Relaxed crystal structures

K2CoGeO4 (I-4), relaxed in r2SCAN+U:
{"group": "I-4", "cell": {"a": 5.76, "c": 7.3}, "sites": [["Co", "2a", 0, 0, 0], ["Ge", "2c", 0, 0.5, 0.25], ["K", "2b", 0, 0, 0.5], ["K", "2d", 0, 0.5, 0.75], ["O", "8g", 0.131, 0.2769, 0.1203]]}

K2CoSnO4 (I-4), relaxed in r2SCAN+U:
{"group": "I-4", "cell": {"a": 5.929, "c": 7.482}, "sites": [["Co", "2a", 0, 0, 0], ["Sn", "2c", 0, 0.5, 0.25], ["K", "2b", 0, 0, 0.5], ["K", "2d", 0, 0.5, 0.75], ["O", "8g", 0.1511, 0.26, 0.1136]]}

CoCrO4 (F-43m), relaxed in r2SCAN+U:
{"group": "F-43m", "cell": {"a": 8.185}, "sites": [["Co", "4a", 0, 0, 0], ["Cr", "4c", 0.25, 0.25, 0.25], ["O", "16e", 0.1345, 0.1345, 0.1345]]}

K2CoZrO4 (I-4), relaxed in r2SCAN+U:
{"group": "I-4", "cell": {"a": 5.901, "c": 7.783}, "sites": [["Co", "2a", 0, 0, 0], ["Zr", "2c", 0, 0.5, 0.25], ["K", "2b", 0, 0, 0.5], ["K", "2d", 0, 0.5, 0.75], ["O", "8g", 0.1485, 0.2602, 0.1142]]}

K2CoTiO4 (I-4), relaxed in r2SCAN+U:
{"group": "I-4", "cell": {"a": 5.773, "c": 7.609}, "sites": [["Co", "2a", 0, 0, 0], ["Ti", "2c", 0, 0.5, 0.25], ["K", "2b", 0, 0, 0.5], ["K", "2d", 0, 0.5, 0.75], ["O", "8g", 0.1336, 0.2703, 0.1199]]}

K2BaCoO4 (I-42m), relaxed in r2SCAN+U:
{"group": "I-42m", "cell": {"a": 6.602, "c": 6.668}, "sites": [["Co", "2a", 0, 0, 0], ["Ba", "2b", 0, 0, 0.5], ["K", "4d", 0, 0.5, 0.25], ["O", "8i", 0.1556, 0.1556, 0.1608]]}

K2CoTiO4 (C2/m), relaxed in r2SCAN+U:
{"group": "C2/m", "cell": {"a": 12.059, "b": 3.056, "c": 5.512, "beta": 98.95}, "sites": [["K", "4i", 0.2568, 0, 0.7616], ["Co", "2a", 0, 0, 0], ["Ti", "2d", 0, 0.5, 0.5], ["O", "4i", 0.0914, 0, 0.3975], ["O", "4i", 0.4163, 0, 0.161]]}
